Relaxed structures from a DFT study of Ni(CH3NC(CH3)NCH2)(Me-amd) adsorbed on Al/Ni-terminated NiAl(110)

They can include metastable forms and reference structures, such as a clean host or a free molecule. Learned potentials proposed many of the starting structures, and made any amorphous part.

A slab (Al56C8H17N4Ni57), relaxed in rev-vdW-DF2 with the first 56 atoms held:
142
Lattice="14.112 0 0 -4.704 11.6418 0 0 0 25" pbc="T T F"
Ni 0 0 6
Ni 7.056 0 6
Al 4.704 0.832 6
Al 11.76 0.832 6
Ni 2.352 1.663 6
Ni 9.408 1.663 6
Al 0 2.495 6
Al 7.056 2.495 6
Ni 4.704 3.326 6
Ni 11.76 3.326 6
Al 2.352 4.158 6
Al 9.408 4.158 6
Ni 0 4.989 6
Ni 7.056 4.989 6
Al -2.352 5.821 6
Al 4.704 5.821 6
Ni 2.352 6.652 6
Ni 9.408 6.652 6
Al 0 7.484 6
Al 7.056 7.484 6
Ni -2.352 8.316 6
Ni 4.704 8.316 6
Al 2.352 9.147 6
Al 9.408 9.147 6
Ni 0 9.979 6
Ni 7.056 9.979 6
Al -2.352 10.81 6
Al 4.704 10.81 6
Ni 3.528 0 8.037
Ni 10.584 0 8.037
Al 1.176 0.832 8.037
Al 8.232 0.832 8.037
Ni 5.88 1.663 8.037
Ni 12.936 1.663 8.037
Al 3.528 2.495 8.037
Al 10.584 2.495 8.037
Ni 1.176 3.326 8.037
Ni 8.232 3.326 8.037
Al -1.176 4.158 8.037
Al 5.88 4.158 8.037
Ni 3.528 4.989 8.037
Ni 10.584 4.989 8.037
Al 1.176 5.821 8.037
Al 8.232 5.821 8.037
Ni -1.176 6.652 8.037
Ni 5.88 6.652 8.037
Al 3.528 7.484 8.037
Al 10.584 7.484 8.037
Ni 1.176 8.316 8.037
Ni 8.232 8.316 8.037
Al -1.176 9.147 8.037
Al 5.88 9.147 8.037
Ni -3.528 9.979 8.037
Ni 3.528 9.979 8.037
Al 1.176 10.81 8.037
Al 8.232 10.81 8.037
Ni 0.008 -0.001 10.036
Al 4.687 0.846 10.048
Al 11.782 0.841 10.036
Ni 2.34 1.638 10.048
Al 7.072 2.513 10.046
Ni 4.698 3.332 10.015
Ni 11.769 3.323 10.042
Al 2.337 4.136 10.039
Ni -0.011 4.976 10.033
Ni 7.083 4.996 10.013
Ni 9.421 6.658 10.04
Al 7.065 7.498 10.041
Ni -2.353 8.296 10.039
Al -2.362 10.792 10.045
Ni 7.066 0.009 10.117
Ni 9.418 1.645 10.071
Al 0.003 2.491 10.062
Al 9.43 4.162 10.054
Al 4.708 5.823 10.071
Al 11.758 5.809 10.054
Ni 2.354 6.659 10.105
Al -0.001 7.469 10.07
Al 2.319 9.125 10.052
Al 9.421 9.151 10.056
Ni 0.006 9.976 10.079
Ni 7.048 9.977 10.067
Al 4.695 10.798 10.145
Ni 4.693 8.33 10.21
Ni 5.876 1.746 11.923
Ni 3.499 4.914 11.942
Ni 5.977 6.631 11.931
Ni 10.698 0.064 11.988
Ni 12.964 1.67 11.99
Ni 1.179 3.294 11.993
Ni 8.269 3.356 11.96
Ni 10.599 4.988 11.998
Ni -1.216 6.606 11.98
Ni 8.265 8.309 11.959
Ni 3.371 9.846 12.011
Ni -3.513 9.965 11.998
Ni -1.237 11.618 11.969
Al 1.159 5.752 12.149
Ni 1.218 8.167 12.082
Al -1.175 9.114 12.133
Al 8.273 10.812 12.144
Al 1.072 10.963 12.134
Al 1.167 0.82 12.216
Al 8.257 0.872 12.248
Al 3.532 2.465 12.187
Al 10.615 2.513 12.183
Al -1.166 4.14 12.209
Al 5.894 4.179 12.167
Al 8.266 5.819 12.203
Al 10.591 7.477 12.211
Al 5.929 9.152 12.342
Al 3.64 7.375 12.381
N 2.06 10.22 13.614
C 1.345 8.969 13.917
Ni 4.693 10.722 13.925
N 8.068 0.459 14.178
N 4.09 7.381 14.347
H 2.979 5.604 14.365
N 5.71 9.104 14.395
H 0.391 9.18 14.434
H 7.518 10.171 14.522
H 1.935 8.305 14.56
C 2.795 10.906 14.6
H 8.844 2.344 14.664
C 4.924 8.157 15.022
C 3.436 6.294 15.09
C 8.303 1.526 15.161
C 6.903 9.53 15.165
H 7.337 1.925 15.514
H 7.517 8.662 15.456
H 4.157 5.709 15.68
H 2.637 6.663 15.758
H 8.898 1.186 16.022
C 2.42 10.685 16.038
H 6.645 10.123 16.056
H 2.279 9.616 16.239
H 1.459 11.19 16.257
C 5.091 7.956 16.507
H 5.847 7.175 16.705
H 3.179 11.074 16.726
H 4.154 7.632 16.973
H 5.426 8.872 17.002

A slab (Al56C8H17N4Ni57), relaxed in rev-vdW-DF2 with the first 56 atoms held:
142
Lattice="14.112 0 0 -4.704 11.6418 0 0 0 25" pbc="T T F"
Ni 0 0 6
Ni 7.056 0 6
Al 4.704 0.832 6
Al 11.76 0.832 6
Ni 2.352 1.663 6
Ni 9.408 1.663 6
Al 0 2.495 6
Al 7.056 2.495 6
Ni 4.704 3.326 6
Ni 11.76 3.326 6
Al 2.352 4.158 6
Al 9.408 4.158 6
Ni 0 4.989 6
Ni 7.056 4.989 6
Al -2.352 5.821 6
Al 4.704 5.821 6
Ni 2.352 6.652 6
Ni 9.408 6.652 6
Al 0 7.484 6
Al 7.056 7.484 6
Ni -2.352 8.316 6
Ni 4.704 8.316 6
Al 2.352 9.147 6
Al 9.408 9.147 6
Ni 0 9.979 6
Ni 7.056 9.979 6
Al -2.352 10.81 6
Al 4.704 10.81 6
Ni 3.528 0 8.037
Ni 10.584 0 8.037
Al 1.176 0.832 8.037
Al 8.232 0.832 8.037
Ni 5.88 1.663 8.037
Ni 12.936 1.663 8.037
Al 3.528 2.495 8.037
Al 10.584 2.495 8.037
Ni 1.176 3.326 8.037
Ni 8.232 3.326 8.037
Al -1.176 4.158 8.037
Al 5.88 4.158 8.037
Ni 3.528 4.989 8.037
Ni 10.584 4.989 8.037
Al 1.176 5.821 8.037
Al 8.232 5.821 8.037
Ni -1.176 6.652 8.037
Ni 5.88 6.652 8.037
Al 3.528 7.484 8.037
Al 10.584 7.484 8.037
Ni 1.176 8.316 8.037
Ni 8.232 8.316 8.037
Al -1.176 9.147 8.037
Al 5.88 9.147 8.037
Ni -3.528 9.979 8.037
Ni 3.528 9.979 8.037
Al 1.176 10.81 8.037
Al 8.232 10.81 8.037
Ni 0.015 0.002 10.04
Al 4.685 0.818 10.044
Ni 2.341 1.649 10.038
Ni 4.685 3.325 10.027
Ni 11.776 3.32 10.034
Al 9.426 4.168 10.047
Ni -0.01 4.974 10.042
Ni 7.071 4.979 10.025
Al 4.694 5.82 10.039
Ni 9.422 6.658 10.033
Al -0.018 7.458 10.034
Ni -2.351 8.304 10.043
Al 9.425 9.15 10.043
Al 4.739 10.839 10.046
Al 11.774 0.83 10.067
Ni 9.407 1.657 10.084
Al 0.007 2.492 10.055
Al 7.048 2.513 10.053
Al 2.339 4.147 10.059
Al 11.757 5.809 10.068
Ni 2.354 6.656 10.05
Al 7.059 7.485 10.067
Al 2.373 9.149 10.146
Ni 0.018 9.96 10.073
Ni 7.054 9.982 10.098
Al -2.351 10.793 10.051
Ni 2.339 11.638 10.118
Ni 4.71 8.342 10.203
Ni 5.802 1.684 11.928
Ni 5.873 6.566 11.927
Ni 12.986 1.679 11.982
Ni 1.171 3.305 11.995
Ni 8.278 3.38 11.97
Ni 3.529 4.96 11.96
Ni 10.592 4.98 12.004
Ni -1.191 6.616 11.994
Ni 1.069 8.219 11.979
Ni 8.296 8.309 11.952
Ni -3.505 9.963 11.988
Ni 3.731 10.084 12.004
Ni -1.206 11.619 11.966
Al 8.121 0.981 12.147
Al 10.614 2.486 12.132
Ni 6.011 11.553 12.074
Al 1.186 0.817 12.211
Al 3.503 2.482 12.197
Al -1.175 4.142 12.214
Al 5.887 4.131 12.189
Al 1.168 5.779 12.157
Al 8.236 5.834 12.18
Al 10.598 7.466 12.202
Al -1.197 9.118 12.185
Al 8.3 10.794 12.16
Al 3.502 7.436 12.283
Al 1.139 10.791 12.253
Al 5.949 9.022 12.425
N 3.805 11.44 13.615
C 9.929 0.035 13.913
Ni 2.51 9.06 13.889
N 1.619 10.758 14.172
H 10.066 1 14.434
N 5.812 8.589 14.388
N 3.665 7.629 14.497
H 5.641 10.884 14.545
C 2.938 10.903 14.587
H 7.506 9.774 14.745
H -0.414 10.635 14.672
H 1.774 6.782 14.833
C 4.948 7.74 14.945
H 7.822 8.047 14.937
H 3.099 5.619 15.029
C 7.069 8.834 15.112
C 2.8 6.665 15.211
C 0.544 10.84 15.172
H 5.202 0.22 15.586
H 5.039 5.792 15.818
C 5.392 6.809 16.044
H 0.671 10.117 15.991
C 3.293 11.104 16.033
H 6.48 6.774 16.131
H 6.894 8.946 16.194
H 4.337 10.82 16.212
H 7.892 0.531 16.304
H 2.789 6.866 16.294
H 2.653 10.513 16.697
H 4.969 7.091 17.021

A slab (Al56C8H17N4Ni57), relaxed in rev-vdW-DF2 with the first 56 atoms held:
142
Lattice="14.112 0 0 -4.704 11.6418 0 0 0 25" pbc="T T F"
Ni 0 0 6
Ni 7.056 0 6
Al 4.704 0.832 6
Al 11.76 0.832 6
Ni 2.352 1.663 6
Ni 9.408 1.663 6
Al 0 2.495 6
Al 7.056 2.495 6
Ni 4.704 3.326 6
Ni 11.76 3.326 6
Al 2.352 4.158 6
Al 9.408 4.158 6
Ni 0 4.989 6
Ni 7.056 4.989 6
Al -2.352 5.821 6
Al 4.704 5.821 6
Ni 2.352 6.652 6
Ni 9.408 6.652 6
Al 0 7.484 6
Al 7.056 7.484 6
Ni -2.352 8.316 6
Ni 4.704 8.316 6
Al 2.352 9.147 6
Al 9.408 9.147 6
Ni 0 9.979 6
Ni 7.056 9.979 6
Al -2.352 10.81 6
Al 4.704 10.81 6
Ni 3.528 0 8.037
Ni 10.584 0 8.037
Al 1.176 0.832 8.037
Al 8.232 0.832 8.037
Ni 5.88 1.663 8.037
Ni 12.936 1.663 8.037
Al 3.528 2.495 8.037
Al 10.584 2.495 8.037
Ni 1.176 3.326 8.037
Ni 8.232 3.326 8.037
Al -1.176 4.158 8.037
Al 5.88 4.158 8.037
Ni 3.528 4.989 8.037
Ni 10.584 4.989 8.037
Al 1.176 5.821 8.037
Al 8.232 5.821 8.037
Ni -1.176 6.652 8.037
Ni 5.88 6.652 8.037
Al 3.528 7.484 8.037
Al 10.584 7.484 8.037
Ni 1.176 8.316 8.037
Ni 8.232 8.316 8.037
Al -1.176 9.147 8.037
Al 5.88 9.147 8.037
Ni -3.528 9.979 8.037
Ni 3.528 9.979 8.037
Al 1.176 10.81 8.037
Al 8.232 10.81 8.037
Ni 7.09 0.007 10.041
Al 4.708 0.834 10.049
Ni 2.344 1.649 10.028
Ni 9.418 1.676 10.04
Al -0.014 2.482 10.05
Ni 4.713 3.318 10.033
Ni 11.752 3.326 10.031
Ni 7.062 5.012 10.045
Al 11.744 5.815 10.045
Ni 9.395 6.65 10.028
Ni 7.061 9.993 10.039
Ni 9.401 11.631 10.04
Al 11.767 0.841 10.057
Al 7.065 2.513 10.062
Al 2.343 4.139 10.054
Al 9.401 4.157 10.058
Ni 0.003 4.993 10.062
Al 4.719 5.816 10.054
Ni 2.345 6.643 10.136
Al 0.004 7.479 10.11
Al 7.055 7.503 10.055
Ni -2.34 8.324 10.082
Ni 4.674 8.325 10.099
Al 9.399 9.141 10.056
Al 2.358 9.155 10.085
Ni -0.016 9.938 10.112
Al -2.355 10.803 10.067
Al 4.719 10.824 10.069
Ni 3.541 4.926 11.934
Ni 3.518 0.011 11.965
Ni 10.63 0.049 11.987
Ni 5.883 1.717 11.979
Ni 12.938 1.657 11.996
Ni 1.142 3.278 11.965
Ni 8.234 3.357 12.001
Ni 10.558 4.976 11.977
Ni -1.25 6.619 11.974
Ni 5.926 6.673 11.986
Ni 8.221 8.328 12
Ni -3.554 9.97 11.973
Al 10.539 7.476 12.133
Ni 1.169 8.385 12.061
Al 5.887 9.183 12.145
Ni 3.484 10.132 12.063
Al 1.153 10.914 12.088
Al 1.173 0.812 12.195
Al 8.242 0.904 12.18
Al 3.514 2.48 12.183
Al 10.587 2.51 12.205
Al -1.203 4.134 12.155
Al 5.883 4.183 12.196
Al 8.24 5.834 12.208
Al 3.611 7.369 12.186
Al 8.233 10.815 12.209
Al 1.154 5.753 12.272
Al -1.222 9.171 12.455
N 2.541 8.102 13.604
C 3.046 9.453 13.897
Ni -0.145 7.463 14.146
N 1.287 6.178 14.209
H 2.29 10.042 14.447
N -1.244 9.118 14.5
H 3.96 9.423 14.515
H 11.097 5.301 14.616
C 1.797 7.413 14.597
H 0.664 4.244 14.719
H -0.029 10.827 14.666
N -1.971 7.073 14.964
C -2.215 8.34 15.139
C 1.219 5.075 15.179
C -0.844 10.337 15.216
H -3.762 9.79 15.27
H -1.669 11.068 15.273
H 2.235 4.716 15.41
C 11.334 5.98 15.454
H 10.389 6.299 15.919
C -3.342 8.978 15.885
C 2.171 7.672 16.033
H 0.711 5.367 16.11
H 9.973 8.261 16.111
H 11.917 5.405 16.192
H 2.249 8.749 16.222
H -0.493 10.1 16.235
H 3.159 7.223 16.251
H 1.437 7.252 16.731
H -2.99 9.418 16.832

A slab (Al56C8H17N4Ni57), relaxed in rev-vdW-DF2 with the first 56 atoms held:
142
Lattice="14.112 0 0 -4.704 11.6418 0 0 0 25" pbc="T T F"
Ni 0 0 6
Ni 7.056 0 6
Al 4.704 0.832 6
Al 11.76 0.832 6
Ni 2.352 1.663 6
Ni 9.408 1.663 6
Al 0 2.495 6
Al 7.056 2.495 6
Ni 4.704 3.326 6
Ni 11.76 3.326 6
Al 2.352 4.158 6
Al 9.408 4.158 6
Ni 0 4.989 6
Ni 7.056 4.989 6
Al -2.352 5.821 6
Al 4.704 5.821 6
Ni 2.352 6.652 6
Ni 9.408 6.652 6
Al 0 7.484 6
Al 7.056 7.484 6
Ni -2.352 8.316 6
Ni 4.704 8.316 6
Al 2.352 9.147 6
Al 9.408 9.147 6
Ni 0 9.979 6
Ni 7.056 9.979 6
Al -2.352 10.81 6
Al 4.704 10.81 6
Ni 3.528 0 8.037
Ni 10.584 0 8.037
Al 1.176 0.832 8.037
Al 8.232 0.832 8.037
Ni 5.88 1.663 8.037
Ni 12.936 1.663 8.037
Al 3.528 2.495 8.037
Al 10.584 2.495 8.037
Ni 1.176 3.326 8.037
Ni 8.232 3.326 8.037
Al -1.176 4.158 8.037
Al 5.88 4.158 8.037
Ni 3.528 4.989 8.037
Ni 10.584 4.989 8.037
Al 1.176 5.821 8.037
Al 8.232 5.821 8.037
Ni -1.176 6.652 8.037
Ni 5.88 6.652 8.037
Al 3.528 7.484 8.037
Al 10.584 7.484 8.037
Ni 1.176 8.316 8.037
Ni 8.232 8.316 8.037
Al -1.176 9.147 8.037
Al 5.88 9.147 8.037
Ni -3.528 9.979 8.037
Ni 3.528 9.979 8.037
Al 1.176 10.81 8.037
Al 8.232 10.81 8.037
Ni 2.351 1.669 10.03
Ni 9.413 1.678 10.043
Ni 11.765 3.325 10.042
Al 11.741 5.808 10.039
Ni 9.411 6.657 10.04
Al -0.046 7.459 10.006
Al 9.406 9.147 10.043
Al 2.361 9.174 10.038
Ni 7.07 9.979 10.038
Al 4.736 10.832 10.026
Ni 9.403 11.64 10.038
Al 4.708 0.839 10.056
Al 11.765 0.834 10.071
Al -0.004 2.484 10.06
Al 7.054 2.489 10.07
Ni 4.692 3.341 10.063
Al 2.355 4.16 10.106
Al 9.411 4.159 10.061
Ni 0.002 4.982 10.062
Ni 7.057 5.008 10.067
Al 4.706 5.83 10.097
Ni 2.336 6.637 10.089
Al 7.063 7.484 10.081
Ni -2.36 8.33 10.058
Ni 4.716 8.302 10.069
Ni -0.012 9.98 10.125
Al -2.349 10.817 10.072
Ni 2.352 11.629 10.075
Ni 1.086 8.294 11.814
Ni -1.233 6.645 11.937
Ni 3.627 10.031 11.928
Ni 3.552 0.019 11.97
Ni 10.599 0.006 11.996
Ni 5.863 1.6 12.003
Ni 12.943 1.653 12.001
Ni 1.136 3.291 11.989
Ni 8.268 3.325 11.992
Ni 10.6 4.98 11.991
Ni 8.279 8.344 11.984
Ni -3.544 9.97 11.959
Al 5.925 4.073 12.139
Ni 3.552 4.967 12.063
Ni 5.978 6.554 12.094
Al 3.45 7.597 12.108
Al 5.923 9.145 12.146
Al 1.19 0.817 12.19
Al 8.242 0.853 12.163
Al 3.518 2.491 12.208
Al 10.598 2.489 12.203
Al -1.19 4.146 12.181
Al 8.288 5.814 12.191
Al 10.582 7.475 12.174
Al 8.24 10.816 12.205
Al 1.103 5.81 12.288
Al -1.188 9.151 12.421
Al 1.197 10.746 12.403
N 3.696 6.385 13.622
C 5.138 6.536 13.923
Ni 1.54 8.101 14.136
N 1.442 6.178 14.239
N -1.023 9.448 14.388
N 1.264 10.03 14.355
H 5.505 5.696 14.538
H 5.338 7.472 14.478
H -3.105 9.296 14.46
H 3.224 10.765 14.456
C 2.735 6.437 14.639
H -0.547 5.782 14.753
C 0.105 9.696 15.059
C 2.368 10.636 15.135
C 0.448 5.701 15.216
C -2.255 9.275 15.159
H 0.637 4.641 15.455
H 2.076 11.627 15.524
H -2.278 8.304 15.685
H -2.406 10.086 15.887
H 2.709 9.999 15.965
H 0.448 6.292 16.143
C 3.186 6.276 16.06
H 3.486 5.226 16.236
H 4.065 6.905 16.255
C 0.073 9.827 16.56
H 2.399 6.532 16.777
H -0.289 10.833 16.84
H -0.609 9.095 17.006
H 1.063 9.697 17.006
